Relaxed structures: Ia-3 La2O3(110) on Fd-3m Ge(110)

1 cell of La2O3(110) on 4 of Ge(110), with [1-11] along [1-1-1]; the film is strained by −0.2% and −0.2% in the plane and +0.3% along its normal. The learned potential PET-MAD placed the film on the substrate, for up to three pairs of terminations. DFT then relaxed up to 6 Å on each side of the interface, with the rest of the substrate held and the rest of the film rigid, and the same atoms of each slab alone.

The strained slab of Ia-3 La2O3(110) alone (40 La and 60 O atoms), relaxed in r2SCAN+rVV10:
100
Lattice="8.0016 5.658 0 -8.0016 5.658 0 0 0 32" pbc="T T F"
O 0.111 8.107 6.816
La 5.694 6.808 6.899
O 3.908 8.302 6.871
La -5.997 6.771 7.118
La 1.995 6.801 7.105
O -3.881 7.542 7.058
O -0.169 0.202 7.168
La -1.684 6.748 7.273
O 0.241 5.256 7.38
O 4.07 5.421 7.459
La 0.186 9.62 8.622
O 1.797 2.613 8.794
O -5.729 5.327 8.843
O -1.945 2.23 8.864
La 4.026 3.557 8.913
La -3.993 3.619 8.993
O -2.257 5.28 9.104
O 1.921 7.923 9.138
O -1.771 8.28 9.093
La -0.213 3.931 9.223
O 4.073 5.25 10.707
La -6.232 6.714 10.796
O -0.151 10.788 10.779
O 0.158 5.574 10.937
La -1.983 6.739 11.012
La 5.999 6.703 11.006
O -4.14 7.873 11.067
La 2.242 6.73 11.229
O 4.169 8.302 11.22
O -0.038 2.5 11.308
La 4.226 3.895 12.777
O -2.205 5.147 12.849
O -5.907 5.562 12.866
O -1.695 8.175 12.938
La 0.009 4.207 13.006
La 0.006 9.873 13.01
O 1.709 8.172 13.083
La -4.211 3.887 13.238
O 2.216 5.144 13.162
O 5.913 5.571 13.152
O 0.068 2.512 14.716
La -2.21 6.723 14.788
O -4.153 8.3 14.801
O 4.143 7.877 14.934
La -5.996 6.718 15.016
La 2.006 6.716 15.018
O -0.138 5.563 15.104
La 6.224 6.718 15.249
O 0.163 10.796 15.229
O -4.064 5.27 15.315
La 0.222 3.892 16.795
O -1.904 7.875 16.885
O 1.795 8.292 16.869
La -4.004 3.577 17.026
La 4.003 3.564 17.025
O 2.304 5.261 16.954
O 5.703 5.267 17.1
O 1.917 2.21 17.169
O -1.788 2.642 17.179
La -0.213 9.549 17.258
O -3.931 5.27 18.734
O -0.151 5.136 18.823
La 1.792 6.706 18.805
O -7.857 5.567 18.951
La -1.994 6.72 19.034
La 6.008 6.728 19.036
O 3.863 7.877 19.122
O -3.835 8.299 19.246
La -5.779 6.73 19.267
O -0.058 8.169 19.332
La -3.778 3.918 20.808
O -1.684 2.522 20.947
O 5.795 5.124 20.864
O 2.116 5.542 20.883
La -0.003 4.21 21.022
La 0.026 9.858 21.018
O 1.711 2.532 21.08
La 3.778 3.877 21.219
O -5.787 5.162 21.185
O -2.09 5.608 21.197
La 5.828 6.699 22.797
O 0.133 8.175 22.765
O 3.878 8.269 22.779
O -3.894 7.922 23.015
La -6.061 6.73 23.111
La 2.02 6.694 23.059
O -0.141 11.168 23.105
O 0.143 5.121 23.253
La -1.799 6.734 23.339
O 3.97 5.235 23.41
O -5.635 5.095 24.646
O -1.779 2.298 24.732
La 0.326 9.459 24.732
O 1.804 2.859 24.843
La -3.998 3.551 24.898
La 4.012 3.564 24.93
O -2.234 5.17 24.956
O -1.844 8.587 25.045
La -0.286 3.877 25.14
O 1.996 7.852 25.085

The interface (88 Ge, 8 H, 40 La and 60 O atoms), relaxed in r2SCAN+rVV10:
196
Lattice="8.0016 5.658 0 -8.0016 5.658 0 0 0 56" pbc="T T F"
H 0.011 1.942 7.265
H -6 5.136 7.261
H -1.999 5.136 7.261
H 2.001 5.136 7.261
H 6.002 5.136 7.261
H -3.99 7.6 7.265
H 0.011 7.6 7.265
H 4.012 7.6 7.265
Ge -3.997 2.852 8.507
Ge 0.004 2.852 8.507
Ge 4.005 2.852 8.507
Ge -1.997 4.229 8.506
Ge 2.004 4.229 8.506
Ge 0.004 8.509 8.507
Ge -1.997 9.887 8.506
Ge 2.004 9.887 8.506
Ge 0.004 1.418 10.477
Ge -5.998 5.659 10.478
Ge -1.997 5.659 10.478
Ge 2.004 5.659 10.478
Ge 6.005 5.659 10.478
Ge -3.997 7.076 10.477
Ge 0.004 7.076 10.477
Ge 4.005 7.076 10.477
Ge -3.999 2.829 12.48
Ge 0.002 2.829 12.48
Ge -5.999 4.246 12.48
Ge -1.998 4.246 12.48
Ge 2.003 4.246 12.48
Ge 6.004 4.246 12.48
Ge -3.999 8.487 12.48
Ge 0.002 8.487 12.48
Ge 0 1.414 14.481
Ge -6.001 5.658 14.481
Ge -2 5.658 14.481
Ge 2 5.658 14.481
Ge 6.001 5.658 14.481
Ge -4.001 7.072 14.481
Ge 0 7.073 14.481
Ge 4.001 7.072 14.481
Ge -4.001 2.829 16.481
Ge 0 2.829 16.481
Ge 4.001 2.829 16.481
Ge -6.001 4.244 16.481
Ge -2 4.244 16.481
Ge 2 4.244 16.481
Ge 6.001 4.244 16.481
Ge 0 8.487 16.481
Ge 0 1.414 18.482
Ge -6.001 5.658 18.482
Ge -2 5.658 18.482
Ge 2 5.658 18.482
Ge 6.001 5.658 18.482
Ge -4.001 7.072 18.482
Ge 0 7.073 18.482
Ge 4.001 7.072 18.482
Ge -4.001 2.829 20.482
Ge 0 2.829 20.482
Ge 4.001 2.829 20.482
Ge -6.001 4.244 20.482
Ge -2 4.244 20.482
Ge 2 4.244 20.482
Ge 6.001 4.244 20.482
Ge 0 8.487 20.482
Ge 0 1.414 22.482
Ge -6.001 5.658 22.482
Ge -2 5.658 22.482
Ge 2 5.658 22.482
Ge 6.001 5.658 22.482
Ge -4.001 7.072 22.482
Ge 0 7.073 22.482
Ge 4.001 7.072 22.482
Ge -0.006 2.842 24.447
Ge -3.989 2.844 24.455
Ge 4.007 2.844 24.453
Ge -1.985 4.266 24.528
Ge 1.989 4.251 24.512
Ge 6 4.251 24.492
Ge -0.015 8.472 24.489
Ge 1.995 9.874 24.472
Ge -0.025 1.436 26.419
Ge -5.986 5.763 26.412
Ge -3.932 7.078 26.422
Ge 3.968 7.06 26.4
Ge 5.98 5.683 26.488
Ge 0.005 7.11 26.527
Ge -1.972 5.625 26.615
Ge 1.984 5.65 26.555
Ge 1.997 9.641 28.041
Ge 2.021 3.961 28.409
Ge -2.071 9.816 28.419
Ge -2.002 3.873 28.468
Ge -3.975 8.301 28.502
Ge 3.922 8.283 28.51
Ge 0.043 2.547 28.566
Ge -0.021 8.453 28.632
O 5.831 4.964 30.123
O 2.089 4.557 30.177
O -2.045 4.408 30.274
La 0.002 5.869 30.472
La -3.777 6.026 30.521
La 0.051 0.121 30.587
O -5.828 5.001 30.804
La 3.727 6.193 30.815
O -1.774 7.019 31.246
O 1.682 7.115 31.263
O 0.006 1.795 32.196
O -4.293 7.371 32.339
La -2.265 8.921 32.298
La 1.941 3.284 32.451
O 4.153 7.869 32.459
La 1.962 8.956 32.524
O -0.222 10.163 32.582
La -1.791 3.305 32.712
O 0.111 4.783 32.709
O 3.87 4.782 32.755
La 0.174 0.501 34.314
O 1.753 7.399 34.435
O -1.992 7.871 34.402
O -5.771 4.802 34.496
O -2.352 4.781 34.543
La 3.937 6.479 34.534
O 1.839 2.216 34.631
La -4.069 6.478 34.554
O -1.836 1.785 34.654
La -0.285 6.162 34.694
O 3.991 4.791 36.23
La 1.713 9.002 36.302
O -0.23 10.579 36.315
O 0.065 4.497 36.448
La -2.073 3.337 36.532
La -2.073 8.997 36.53
O 3.785 7.842 36.618
O -3.916 7.417 36.742
La 2.145 3.339 36.763
O -0.141 7.549 36.829
La 4.145 6.171 38.309
O -5.983 4.496 38.399
O -2.284 4.913 38.383
La -0.075 0.185 38.539
O -1.775 1.882 38.467
La -0.081 5.856 38.539
O 1.625 1.888 38.614
O 5.839 4.489 38.683
O 2.135 4.92 38.693
La -4.291 6.17 38.772
O -0.008 7.549 40.248
La -2.287 3.327 40.319
O 3.772 7.415 40.337
La 1.929 3.349 40.549
O -3.934 7.846 40.465
La 1.929 8.999 40.548
O -0.216 4.498 40.635
O -4.137 4.79 40.845
La -1.856 9.009 40.78
O 0.088 10.578 40.76
La 0.147 6.174 42.326
O 1.718 1.769 42.399
O -1.984 2.183 42.416
O 2.228 4.796 42.488
O 5.632 4.793 42.632
La -4.07 6.486 42.556
La 3.929 6.494 42.56
O -1.862 7.423 42.712
O 1.834 7.85 42.702
La -0.288 0.508 42.788
O -4.028 4.785 44.247
La 1.702 3.35 44.33
O -0.23 4.921 44.328
La -2.062 3.336 44.541
La -2.08 9.015 44.542
O 0.074 10.153 44.493
O -4.218 7.862 44.617
La 2.156 9.004 44.749
O -0.142 1.871 44.842
O 4.085 7.423 44.779
La -3.86 6.217 46.328
O 2.026 4.55 46.406
O 5.71 4.9 46.443
O -1.804 7.559 46.447
La -0.064 5.915 46.544
La -0.096 0.203 46.635
O -2.118 4.509 46.679
O 1.663 7.618 46.725
O -5.86 4.89 46.759
La 3.773 6.26 46.927
O -0.131 2.027 48.097
O -4.309 7.516 48.171
La -2.375 9.027 48.26
La 1.953 3.428 48.437
O 4.096 8.145 48.427
La 1.928 9.067 48.447
O -0.176 9.833 48.509
O 0.03 4.922 48.646
La -1.758 3.444 48.656
O 3.838 4.741 48.707

The strained slab of Ia-3 La2O3(110) alone (40 La and 60 O atoms), relaxed in r2SCAN+rVV10:
100
Lattice="8.0016 5.658 0 -8.0016 5.658 0 0 0 32" pbc="T T F"
La -3.793 6.074 6.85
O 1.922 4.414 6.881
O 5.758 5.126 6.945
La -0.091 5.738 7.046
O -1.846 7.352 7.016
La -0.089 0.106 7.072
O -2.295 4.509 7.227
O -5.886 5.051 7.157
La 3.592 6.015 7.247
O 1.545 7.272 7.343
O -0.048 1.792 8.588
La -2.294 8.94 8.627
O -4.229 7.327 8.717
La 1.895 3.246 8.915
O 4.055 7.735 8.877
La 1.97 8.939 8.871
O -0.195 10.126 8.965
La -1.902 3.247 9.189
O 3.783 4.727 9.207
O 0.044 4.82 9.188
La 0.151 0.429 10.757
O 1.706 7.368 10.815
O -1.992 7.822 10.787
O -5.789 4.743 10.904
O -2.405 4.726 11.036
La -4.081 6.432 10.965
La 3.893 6.419 10.964
O -1.876 1.675 11.126
O 1.802 2.106 11.105
La -0.315 6.123 11.181
O 3.976 4.723 12.662
La 1.697 8.934 12.734
O -0.245 10.512 12.747
O 0.05 4.43 12.88
La -2.088 3.269 12.964
La -2.089 8.93 12.962
O 3.77 7.774 13.05
La 2.13 3.272 13.196
O -3.931 7.349 13.175
O -0.156 7.481 13.261
La 4.129 6.103 14.741
O -5.998 4.428 14.831
O -2.299 4.845 14.815
O -1.79 1.814 14.9
La -0.091 0.118 14.971
O 1.609 1.821 15.046
La -0.096 5.788 14.972
O 5.824 4.422 15.116
O 2.12 4.853 15.126
La -4.306 6.103 15.204
O -0.023 7.482 16.681
La -2.302 3.26 16.752
O 3.757 7.347 16.769
O -3.95 7.779 16.898
La 1.914 3.281 16.982
La 1.914 8.931 16.98
O -0.231 4.43 17.068
La -1.871 8.941 17.213
O 0.073 10.511 17.193
O -4.152 4.723 17.278
O 1.703 1.701 18.831
O -1.999 2.116 18.849
La 0.132 6.106 18.759
O 2.212 4.729 18.92
La -4.085 6.419 18.988
La 3.914 6.426 18.993
O 5.616 4.725 19.065
O -1.877 7.356 19.145
O 1.819 7.783 19.134
La -0.303 0.44 19.22
O -4.043 4.717 20.679
La 1.687 3.283 20.763
O -0.245 4.854 20.761
O 0.059 10.086 20.925
La -2.078 3.269 20.974
O -4.233 7.795 21.05
La -2.095 8.947 20.974
O 4.07 7.355 21.211
La 2.141 8.936 21.182
O -0.157 1.803 21.274
O 2.011 4.482 22.839
La -3.875 6.15 22.761
O 5.694 4.832 22.876
O -1.82 7.492 22.88
La -0.08 5.847 22.976
La -0.111 0.136 23.068
O -2.134 4.441 23.111
O -5.875 4.822 23.191
O 1.647 7.551 23.157
La 3.758 6.193 23.36
O -0.146 1.96 24.53
O -4.325 7.449 24.603
La -2.39 8.96 24.693
La 1.937 3.361 24.869
O 4.08 8.078 24.859
La 1.913 8.999 24.879
O -0.191 9.765 24.941
La -1.774 3.376 25.088
O 3.823 4.674 25.14
O 0.015 4.854 25.079
